Relaxed point defects in Nb2C2O9 (C2/m)

Each is one defect in a periodic cell, named by the atoms that it adds and removes. Nearby atoms may have rearranged, and its site needn't be the most stable one. Unless it was free, the lattice is the bulk crystal's, which may come from another functional.

C in place of one O atom (C11Nb10O44, charge +3, atomic moments summing to 0.7 μB), loosely relaxed in r2SCAN:
65
Lattice="-8.0699 3.0949 3.8545 -1.2178 -6.1897 7.7039 6.2432 3.0949 7.7013" pbc="T T T"
Nb -2.475 0.004 3.641
O -2.471 2.005 3.589
O -0.638 -0.101 3.965
O -6.132 1.147 4.228
O 1.075 1.984 4.226
Nb 1.25 -0.15 4.347
O -3.088 -0.051 5.392
O 1.216 0.036 6.155
O -6.387 3.183 6.168
O -5.122 -0.037 6.94
O 2.307 3.06 7.135
O 4.383 1.099 7.181
O -2.989 -2.042 7.255
Nb -3 0.003 7.317
O -3.053 2.061 7.298
C -3.581 -3.127 7.539
C -3.664 3.132 7.61
Nb 4.373 3.08 7.581
C -6.148 -0.064 7.667
O -1.182 0.01 7.682
C 1.205 3.075 7.785
O 0.726 -1.991 8.009
O -6.708 -1.13 8.073
O -6.729 1.027 8.056
Nb 0.706 -0.012 8.212
O 0.629 2 8.151
O -4.652 -3.151 8.252
O 2.783 0.044 8.331
O -4.735 3.151 8.294
O -3.683 -0.053 9.116
O 3.974 3.107 9.317
O -6.826 -3.097 10.028
O 0.612 -0.094 10.03
O -5.75 -0.06 10.833
O 1.718 3.155 10.814
Nb -3.673 -0.003 10.973
O -3.762 2.013 11.005
O -3.679 -2.008 11.145
O 3.611 -1.156 11.158
O 3.716 1.034 11.172
O -1.844 0.072 11.403
C -4.273 3.108 11.412
C -6.822 -0.006 11.509
C 3.104 -0.016 11.533
C 0.656 3.176 11.506
C -4.265 -3.066 11.567
O 0.043 2.086 11.821
O -0.128 -1.979 11.923
O -7.447 -1.059 11.878
C 0.386 -3.095 11.995
Nb -0.022 0.155 12.007
C 1.921 -3.118 12.091
Nb -7.426 -3.046 12.058
O -5.336 -3.015 12.252
O 2.057 -0.01 12.255
O 2.726 -3.137 12.973
O -4.132 0.066 12.979
O -0.168 0.019 13.806
O 3.188 -1.132 14.829
Nb -4.048 0.024 14.764
O -4.351 -1.932 14.935
O -2.369 0.047 15.466
O -0.593 -2.014 15.773
Nb -0.43 -0.022 15.934
O -3.031 -0.022 19.142

C in place of one O atom (C11Nb10O44, charge +5, atomic moments summing to 0.7 μB), loosely relaxed in r2SCAN:
65
Lattice="-8.0699 3.0949 3.8545 -1.2178 -6.1897 7.7039 6.2432 3.0949 7.7013" pbc="T T T"
C -0.551 -0.06 1.137
O 0.594 -0.036 1.562
O -2.143 1.974 3.326
Nb -2.476 -0.051 3.779
O -0.587 -0.085 4.115
Nb 1.266 0.007 4.368
O -5.944 1.11 4.413
O -3.087 0.003 5.453
O 1.472 0.1 6.149
O -5.147 3.065 6.844
O 2.056 3.062 7.065
O -5.123 -0.202 7.16
O 4.293 1.157 7.239
C -3.882 3.067 7.22
O -3.23 1.984 7.318
O -3.305 -4.254 7.535
O -3.04 -2.074 7.535
O -1.161 -0.061 7.522
Nb -3.06 -0.044 7.492
O -3.303 4.17 7.486
C -6.211 -0.037 7.788
C 3.74 0.104 7.75
C -3.755 -3.076 7.867
C 0.971 3.089 7.85
O 0.793 -2.034 7.97
O -6.966 -1.04 8.089
Nb 0.641 -0.067 8.145
O -6.628 1.124 8.14
O 0.438 1.998 8.156
O -4.847 -2.976 8.506
O 2.694 0.194 8.466
O -3.483 0.127 9.301
O 4.546 2.958 9.303
O 0.459 -0.08 9.982
O -7 -3.051 10.168
O 1.837 3.253 10.788
O 1.681 -2.965 10.851
O -5.656 -0.143 10.888
O -3.312 -1.992 11.012
O 3.813 -1.094 11.016
Nb -3.584 0.098 11.206
O 3.729 1.088 11.173
C -3.824 -3.084 11.347
O -3.78 2.068 11.363
C 0.589 -3.052 11.508
C 3.215 -0.061 11.458
C -6.697 -0.063 11.617
C 0.809 3.152 11.576
O -1.761 0.189 11.653
O 0.079 -4.193 11.793
Nb -6.822 -3.079 11.924
O -0.034 -2.001 11.903
Nb 0.11 0.015 11.94
O 0.299 2.023 11.856
O -4.926 -3.067 12.115
O -7.216 -1.11 12.177
O 2.155 -0.139 12.17
O 3.174 -2.953 13.053
O -4.175 -0.232 13.065
O -0.059 -0.021 13.915
Nb 2.736 -3.058 14.759
Nb -4.35 -0.024 14.879
O -2.51 -0.028 15.454
Nb -0.65 0.067 15.674
O -0.68 -1.985 15.933

C in place of one O atom (C11Nb10O44, charge -1, atomic moments summing to 0.6 μB), loosely relaxed in r2SCAN:
65
Lattice="-8.0699 3.0949 3.8545 -1.2178 -6.1897 7.7039 6.2432 3.0949 7.7013" pbc="T T T"
O 0.009 -0.01 0.094
Nb -2.469 -0.004 3.36
O -2.354 2.009 3.562
O -0.614 -0.174 3.805
O 1.028 1.993 4.175
Nb 1.224 0.014 4.317
O -2.967 -0.01 5.394
O 1.11 0.041 6.153
O -6.227 3.127 6.181
O -5.17 -0.172 6.958
O 2.329 3.118 6.953
Nb -3.083 0.006 7.228
O -3.059 -4.178 7.313
O -2.981 -2.008 7.342
O -3.296 1.995 7.347
O 4.326 1.099 7.393
C -3.625 -3.076 7.655
C 1.196 -3.069 7.696
C -6.176 -0.041 7.73
C 1.296 3.103 7.7
C -3.719 3.16 7.677
O -1.236 0.134 7.762
O 0.519 -2.011 7.956
O -6.838 -1.049 8.15
O -6.585 1.113 8.101
O 0.807 2.004 8.142
Nb 0.626 -0.003 8.176
O -4.724 -3.051 8.277
O 2.719 -0.146 8.313
O -4.748 3.315 8.408
O -3.698 -0.056 9.188
O 3.825 3.158 9.241
O 0.624 -0.095 10.006
O -6.857 -3.131 10.061
C 1.655 -3.102 10.934
O -5.763 0.075 10.946
O 1.697 3.273 10.887
Nb -3.658 -0.003 11.035
O 3.551 1.092 11.12
O -3.656 2.032 11.053
O -3.712 -2.014 11.178
O 3.79 -1.067 11.193
O -1.792 0.047 11.358
C 3.123 -0.037 11.539
C -4.279 3.058 11.492
C -4.229 -3.12 11.566
C 0.464 -3.104 11.588
C 0.631 3.138 11.568
O 0.151 1.988 11.843
O -7.406 -1.085 11.897
Nb -7.427 -3.094 12.033
O -0.114 -1.997 11.98
Nb 0.008 -0.019 12.028
O -0.026 4.157 11.978
O -5.306 -3.161 12.234
O 2.09 -0.119 12.285
O -4.017 0.042 13.031
O 3.419 -3.132 13.122
O -0.187 0.067 13.847
Nb -4.379 0.003 14.845
Nb 3.196 -3.087 14.907
O -4.252 -2.038 14.955
O -2.422 -0.01 15.532
O -0.539 -2.02 15.726
Nb -0.647 0.003 15.905
